Relaxed surfaces of La2CuAlO6 (R-3)

Miller indices refer to the conventional cell with roughly a = 5.4 Å, c = 13.2 Å. A slab's termination, or an adsorbate's site, needn't be the most stable one. Unless it was free, the lattice is the bulk crystal's, which may come from another functional.

A (02-21) slab (6 Al, 6 Cu, 12 La and 36 O atoms, net moment 0.2 μB), relaxed in r2SCAN+U with the first 23 atoms held:
60
Lattice="5.4553 0 0 2.7277 8.9161 0 0 0 29.3409" pbc="T T F"
La 5.455 1.639 12.221
O 2.45 1.653 12.183
O 4.201 6.162 12.47
Al 2.728 7.313 12.802
O 6.71 8.464 13.134
La 2.728 4.071 13.384
O 5.733 4.057 13.421
O 3.923 8.549 13.607
Cu 2.728 0.834 13.965
O 4.26 2.036 14.322
O 2.45 6.528 14.508
La 5.455 6.514 14.546
O 1.473 2.121 14.795
Al 5.455 3.272 15.127
O 3.982 4.423 15.459
O 3.005 0.016 15.746
La 5.455 0.03 15.709
O 6.651 4.508 15.932
Cu 2.728 5.71 16.29
O 4.26 6.912 16.648
O 5.178 2.487 16.833
La 2.728 2.473 16.871
O 6.928 6.997 17.12
O 5.757 5.31 7.465
Al 5.409 6.732 8.359
O 3.923 7.636 8.611
La 5.394 3.442 8.715
O 3.044 3.57 8.881
O 6.77 7.673 8.989
Cu 5.423 0.038 9.233
O 1.282 1.34 9.597
O 5.164 5.728 9.919
La 2.688 5.758 9.907
O 4.152 1.239 10.053
Al 2.723 2.507 10.34
O 1.247 3.627 10.813
La 5.41 8.22 11.064
O 3.028 8.129 11.21
O 3.97 3.603 11.351
Cu 5.447 4.886 11.674
O 6.988 6.074 12.019
Al 5.437 8.144 17.424
O 1.318 0.436 17.774
La 5.453 4.894 17.992
O 3.03 4.924 18.14
O 3.969 0.383 18.272
Cu 5.494 1.636 18.598
O 1.48 2.925 18.955
O 4.996 7.338 19.126
La 2.602 7.332 19.293
O 4.212 2.914 19.369
Al 2.826 4.099 19.894
O 6.8 5.18 20.185
La 2.771 0.878 20.284
O 0.322 0.924 20.451
O 4.118 5.188 20.716
Cu 5.42 6.497 20.805
La 5.654 3.267 21.238
O 6.551 7.841 21.16
O 2.515 2.982 21.406

A (21-31) slab (12 Al, 12 Cu, 24 La and 72 O atoms, net moment 1.1 μB), relaxed in r2SCAN+U with the first 50 atoms held:
120
Lattice="10.8027 0 0 -2.5379 11.8329 0 0 0 26.7243" pbc="T T F"
O 1.516 4.2 11.359
O 6.917 4.2 11.359
O 2.835 9.862 11.411
O 8.236 9.862 11.411
Cu 0 0 11.593
Cu 5.401 0 11.593
O 0.028 1.971 11.775
O 5.43 1.971 11.775
O 1.347 7.633 11.826
O 6.749 7.633 11.826
La 2.73 1.866 12.035
La 8.131 1.866 12.035
O -1.411 7.568 12.096
O 3.991 7.568 12.096
Al 0.054 3.735 12.477
Al 5.456 3.735 12.477
La 2.78 5.604 12.92
La 8.181 5.604 12.92
O -1.019 11.734 12.859
O 4.382 11.734 12.859
O 1.625 11.669 13.128
O 7.026 11.669 13.128
O 0.08 5.498 13.18
O 5.481 5.498 13.18
Cu 0.109 7.469 13.362
Cu 5.51 7.469 13.362
O 0.137 9.441 13.544
O 5.538 9.441 13.544
O 3.994 3.27 13.596
O 9.395 3.27 13.596
La 2.838 9.335 13.804
La 8.24 9.335 13.804
O 1.236 3.205 13.866
O 6.637 3.205 13.866
Al 0.163 11.204 14.247
Al 5.564 11.204 14.247
O 1.628 7.371 14.628
O 7.029 7.371 14.628
La 0.025 1.24 14.69
La 5.426 1.24 14.69
O 2.727 1.135 14.95
O 8.128 1.135 14.95
O -1.13 7.306 14.898
O 4.271 7.306 14.898
Cu 2.755 3.106 15.132
Cu 8.156 3.106 15.132
O 2.783 5.077 15.314
O 8.185 5.077 15.314
O -1.299 10.739 15.365
O 4.102 10.739 15.365
O -0.226 11.096 7.877
O 4.608 0.814 8.084
O 9.985 1.014 8.07
O 5.412 11.131 8.087
Cu 0.204 9.4 8.429
La 3.259 10.603 8.492
La 8.101 10.643 8.558
O 1.239 4.642 8.751
O 6.611 4.643 8.764
Al 3.022 0.6 8.924
Al 8.428 0.759 8.961
O 1.649 8.629 9.265
O 2.744 2.393 9.433
La 5.536 2.537 9.398
La 0.226 2.557 9.396
O 7.03 8.685 9.437
O 8.087 2.47 9.482
O -1.032 8.546 9.551
O 4.28 8.547 9.605
Cu 2.774 4.416 9.744
Cu 8.144 4.432 9.759
O 1.239 0.193 10.021
O 2.933 6.263 9.998
O 8.346 6.279 9.972
La 5.569 6.464 10.027
O 6.672 0.279 10.084
La 0.194 6.299 10.148
O 9.256 0.081 10.431
O 3.793 0.06 10.47
Al 2.841 8.102 10.637
Al 8.262 8.096 10.636
O 4.309 4.228 10.853
O 9.708 4.241 10.859
La 5.555 9.889 11.144
La 0.13 9.963 11.282
La 5.489 4.973 15.444
La 0.063 5.051 15.579
O 1.31 10.71 15.872
O 6.712 10.698 15.863
Al 2.778 6.837 16.086
Al 8.159 6.843 16.088
O 4.362 3.046 16.255
O 9.702 3.026 16.292
O 1.482 2.826 16.641
La 5.429 8.639 16.576
O 6.918 2.914 16.701
La 0.042 8.472 16.704
O 2.685 8.675 16.728
O 8.068 8.658 16.754
Cu 2.847 10.522 16.978
Cu 8.273 10.506 16.967
O 1.34 6.391 17.119
O 0.065 0.637 17.244
O 6.655 6.38 17.174
La 2.616 0.565 17.326
La 7.932 0.55 17.328
O 5.413 0.713 17.292
O 9.394 6.263 17.288
O 3.971 6.313 17.46
Al -0.272 2.349 17.762
Al 5.129 2.503 17.802
O -0.996 10.295 17.961
O 4.381 10.296 17.971
La 2.358 4.335 18.232
La 8.319 4.299 18.164
Cu 5.411 5.537 18.297
O 3.544 2.288 18.641
O 0.204 3.812 18.635
O 8.974 2.095 18.653
O 5.843 3.839 18.845
